Relaxed structures: I41/amd Sn(110) on Pm-3n W(110)

8 cells of Sn(110) on 3 of W(110), with [1-1-1] along [1-11]; the film is strained by +3.9% and −1.5% in the plane and −0.6% along its normal. The learned potential PET-MAD placed the film on the substrate, for up to three pairs of terminations. DFT then relaxed up to 6 Å on each side of the interface, with the rest of the substrate held and the rest of the film rigid, and the same atoms of each slab alone.

The interface (Sn48W96), relaxed in r2SCAN+rVV10:
144
Lattice="5.037 7.1235 0 -10.0741 7.1235 0 0 0 38.4" pbc="T T F"
W -5.028 6.944 6.684
W 0.009 6.944 6.684
W -5.028 14.067 6.684
W -7.542 6.503 7.363
W -2.505 6.503 7.363
W 2.532 6.503 7.363
W -5.027 4.253 7.547
W 0.01 4.253 7.547
W -5.027 11.376 7.547
W -1.254 1.754 8.383
W -8.809 8.875 8.382
W -6.291 8.877 8.383
W -3.772 8.875 8.382
W -1.254 8.877 8.383
W 1.265 8.875 8.382
W -2.516 4.447 8.965
W 2.521 4.447 8.965
W -2.516 11.57 8.965
W -5.032 6.198 9.088
W 0.005 6.198 9.088
W -5.032 13.322 9.088
W -7.553 7.099 10.033
W -2.516 7.099 10.033
W 2.521 7.099 10.033
W 0.002 3.551 10.061
W -5.035 10.674 10.061
W 0.002 10.674 10.061
W -0.002 0.864 10.925
W -2.52 2.703 10.905
W -5.039 7.988 10.925
W -0.002 7.988 10.925
W -7.557 9.826 10.905
W -2.52 9.826 10.905
W -6.297 5.334 11.775
W -3.776 5.332 11.773
W -1.26 5.334 11.775
W 1.261 5.331 11.773
W -6.297 12.458 11.775
W -3.776 12.455 11.773
W 0 2.671 12.679
W -7.556 8.014 12.679
W -2.519 8.014 12.679
W 2.518 8.014 12.679
W -5.037 9.795 12.679
W 0 9.795 12.679
W 0 0 13.569
W -2.519 3.562 13.569
W 2.519 3.562 13.569
W -5.037 7.123 13.569
W 0 7.123 13.569
W -2.519 10.685 13.569
W -5.037 4.452 14.46
W 0 4.452 14.46
W -7.556 6.233 14.46
W -2.519 6.233 14.46
W 2.518 6.233 14.46
W -5.037 11.576 14.46
W -1.254 1.778 15.347
W -1.261 8.896 15.348
W 1.264 8.901 15.342
W -8.812 8.904 15.351
W -6.29 8.909 15.354
W -3.778 8.902 15.358
W -2.512 4.45 16.228
W 2.532 4.452 16.244
W -5.038 6.242 16.229
W 0.01 6.255 16.237
W -2.517 11.55 16.231
W -5.036 13.346 16.228
W -5.023 3.557 17.102
W 0.004 3.586 17.113
W -7.565 7.117 17.092
W -2.505 7.121 17.118
W 2.525 7.142 17.124
W -5.02 10.665 17.163
W 0.006 0.885 17.989
W -2.509 2.678 18.025
W 0.011 8.053 18.01
W -7.537 9.802 18.037
W -5.035 7.985 18.081
W -2.512 9.792 18.061
W -6.306 5.307 18.776
W -3.794 5.344 18.836
W -1.263 5.317 18.898
W 1.244 5.366 18.857
W -6.289 12.448 18.875
W -3.791 12.438 18.884
W 0.037 2.776 19.648
W -7.452 7.883 19.632
W -2.613 7.892 19.683
W 2.546 7.981 19.747
W -0.011 9.953 19.74
W -4.991 9.819 19.798
W 2.493 3.593 20.585
W -2.506 3.353 20.736
Sn 0.136 0.243 20.848
Sn -0.078 7.286 20.782
W -2.36 10.791 20.764
Sn -6.048 6.067 21.405
Sn -3.177 5.856 21.617
Sn -0.047 4.393 21.818
Sn -4.923 11.768 21.766
Sn 2.557 6.139 21.889
Sn -6.498 8.761 22.226
Sn -3.556 8.777 22.206
Sn 0.143 10.209 22.542
Sn -1.992 2.401 23.441
Sn 0.961 1.656 23.629
Sn -2.4 11.564 23.696
Sn 0.568 6.078 24.189
Sn -2.439 6.726 24.305
Sn -5.768 11.523 25.027
Sn -5.652 8.385 25.15
Sn 0.412 8.781 25.334
Sn -4.949 5.398 25.47
Sn -8.462 6.579 25.572
Sn 3.576 7.365 25.613
Sn 1.35 3.691 25.735
Sn -1.727 4.271 25.75
Sn -2.688 9.299 25.683
Sn -0.093 1.981 27.797
Sn -3.241 2.871 27.797
Sn 2.426 5.543 27.797
Sn -0.722 6.433 27.797
Sn -3.871 7.323 27.797
Sn -7.019 8.214 27.797
Sn -1.352 10.885 27.797
Sn -4.5 11.776 27.797
Sn -0.405 4.204 29.863
Sn -3.553 5.095 29.863
Sn -6.701 5.985 29.863
Sn 2.114 7.766 29.863
Sn -1.035 8.656 29.863
Sn -4.183 9.547 29.863
Sn -7.331 10.437 29.863
Sn -4.812 13.999 29.863
Sn -1.665 2.42 31.87
Sn 0.854 5.982 31.87
Sn -2.294 6.872 31.87
Sn -5.442 7.763 31.87
Sn -8.591 8.653 31.87
Sn 0.224 10.434 31.87
Sn -2.924 11.325 31.87
Sn -6.072 12.215 31.87

The strained slab of I41/amd Sn(110) alone (Sn48), relaxed in r2SCAN+rVV10:
48
Lattice="5.037 7.1235 0 -10.0741 7.1235 0 0 0 24" pbc="T T F"
Sn 0.033 3.707 6.918
Sn -3.108 4.595 6.92
Sn -6.262 5.489 6.916
Sn 2.552 7.27 6.917
Sn -0.59 8.153 6.925
Sn -3.747 9.05 6.917
Sn -6.886 9.937 6.922
Sn -4.368 13.499 6.92
Sn -1.934 2.356 8.817
Sn 0.587 5.916 8.818
Sn -2.568 6.812 8.813
Sn -5.712 7.698 8.817
Sn -8.863 8.592 8.813
Sn -0.047 10.375 8.812
Sn -3.193 11.26 8.816
Sn -6.342 12.156 8.812
Sn 1.429 3.638 10.941
Sn -1.725 4.534 10.938
Sn -4.869 5.419 10.941
Sn -8.021 6.314 10.938
Sn 3.946 7.201 10.94
Sn 0.794 8.095 10.938
Sn -2.351 8.982 10.94
Sn -5.502 9.876 10.939
Sn -0.15 2.064 13.009
Sn -3.298 2.955 13.009
Sn 2.368 5.626 13.009
Sn -0.78 6.516 13.009
Sn -3.928 7.407 13.009
Sn -7.076 8.297 13.009
Sn -1.409 10.968 13.009
Sn -4.558 11.859 13.009
Sn -0.462 4.287 15.074
Sn -3.611 5.178 15.074
Sn -6.759 6.068 15.074
Sn 2.056 7.849 15.074
Sn -1.092 8.739 15.074
Sn -4.24 9.63 15.074
Sn -7.388 10.52 15.074
Sn -4.87 14.082 15.074
Sn -1.722 2.504 17.081
Sn 0.796 6.065 17.081
Sn -2.352 6.956 17.081
Sn -5.5 7.846 17.081
Sn -8.648 8.737 17.081
Sn 0.167 10.518 17.081
Sn -2.981 11.408 17.081
Sn -6.13 12.298 17.081

The interface (Sn48W96), relaxed in r2SCAN+rVV10:
144
Lattice="5.037 7.1235 0 -10.0741 7.1235 0 0 0 38.4" pbc="T T F"
W -1.25 1.777 6.878
W -8.806 8.903 6.879
W -6.287 8.9 6.878
W -3.769 8.903 6.879
W -1.251 8.9 6.878
W 1.268 8.903 6.879
W -2.52 4.515 7.565
W 2.517 4.515 7.565
W -5.033 6.162 7.567
W 0.004 6.162 7.567
W -2.52 11.639 7.565
W -5.033 13.286 7.567
W -7.551 7.077 8.35
W -2.514 7.077 8.35
W 2.523 7.077 8.35
W -5.037 3.604 8.351
W 0 3.604 8.351
W -5.037 10.728 8.351
W 0 0.848 9.337
W -2.518 2.713 9.338
W -5.037 7.971 9.337
W 0 7.971 9.337
W -7.555 9.837 9.338
W -2.518 9.837 9.338
W -6.296 5.343 10.211
W -3.778 5.341 10.208
W -1.259 5.343 10.211
W 1.259 5.341 10.208
W 3.778 5.343 10.211
W -3.778 12.465 10.208
W 0 2.677 11.087
W -7.557 8.007 11.087
W -2.519 8.007 11.087
W 2.518 8.007 11.087
W -5.038 9.8 11.087
W -0.001 9.8 11.087
W 0 0 11.985
W -2.519 3.562 11.985
W 2.519 3.562 11.985
W -5.037 7.123 11.985
W 0 7.123 11.985
W -2.519 10.685 11.985
W -5.037 4.452 12.875
W 0 4.452 12.875
W -7.556 6.233 12.875
W -2.519 6.233 12.875
W 2.518 6.233 12.875
W -5.037 11.576 12.875
W -1.259 1.781 13.766
W 1.259 1.781 13.766
W -6.296 8.904 13.766
W -3.778 8.904 13.766
W -1.259 8.904 13.766
W 1.259 8.904 13.766
W -2.519 4.452 14.656
W 2.519 4.452 14.656
W -5.037 6.233 14.656
W 0 6.233 14.656
W -2.519 11.576 14.656
W -5.037 13.357 14.656
W 2.513 7.13 15.548
W -5.042 10.68 15.544
W -0.003 3.551 15.567
W -7.554 7.136 15.562
W -2.511 7.133 15.553
W -0.002 10.681 15.553
W -2.521 2.684 16.449
W -5.035 7.98 16.44
W -2.517 9.814 16.445
W -0.006 0.879 16.465
W 0 8.013 16.459
W -7.558 9.8 16.474
W -6.3 5.342 17.322
W -3.777 5.341 17.324
W -1.257 5.344 17.306
W 1.26 5.328 17.328
W 3.77 5.346 17.309
W -3.778 12.483 17.309
W -5.04 9.794 18.138
W -0.006 2.677 18.241
W -2.505 8.017 18.197
W 2.494 8.004 18.191
W 0.001 9.848 18.223
W -7.525 7.983 18.253
W -2.587 3.622 19.122
W -4.974 7.072 19.116
W 0.039 7.104 19.12
W -2.581 10.716 19.115
W -5.027 14.186 19.128
W 2.493 3.592 19.162
W -0.08 4.617 19.931
W -2.497 6.133 19.927
W -5.048 11.71 19.856
W -7.54 6.025 19.997
W 2.506 6.075 19.975
W -5.109 4.658 20.056
Sn -1.651 1.657 20.797
Sn -1.174 9.031 20.773
Sn -5.769 9.12 20.815
Sn -8.708 8.656 20.954
Sn 0.485 6.909 21.939
Sn -3.098 4.051 21.989
Sn -3.404 10.872 22.012
Sn 1.88 4.178 22.11
Sn -3.927 7.167 22.094
Sn -5.628 13.266 22.156
Sn -6.347 5.74 22.777
Sn -0.73 4.712 23.643
Sn 2.427 8.372 23.789
Sn -8.638 7.488 23.936
Sn -1.669 9.014 23.934
Sn -6.168 11.107 24.261
Sn -5.991 4.374 25.427
Sn 0.014 2.494 25.628
Sn -0.416 6.854 25.733
Sn -3.686 7.837 25.742
Sn -6.517 8.618 25.701
Sn -3.121 3.413 25.773
Sn 2.549 6.111 25.774
Sn -3.879 12.197 25.769
Sn 1.312 4.33 27.775
Sn -1.836 5.221 27.775
Sn -4.984 6.111 27.775
Sn -8.132 7.002 27.775
Sn 3.831 7.892 27.775
Sn 0.683 8.783 27.775
Sn -2.466 9.673 27.775
Sn -5.614 10.563 27.775
Sn -1.519 2.992 29.84
Sn -4.667 3.882 29.84
Sn 1 6.554 29.84
Sn -2.148 7.444 29.84
Sn -5.296 8.335 29.84
Sn -8.445 9.225 29.84
Sn -2.778 11.896 29.84
Sn -5.926 12.787 29.84
Sn -0.26 4.77 31.848
Sn -3.408 5.66 31.848
Sn -6.556 6.551 31.848
Sn -9.704 7.441 31.848
Sn 2.259 8.332 31.848
Sn -0.89 9.222 31.848
Sn -4.038 10.113 31.848
Sn -7.186 11.003 31.848
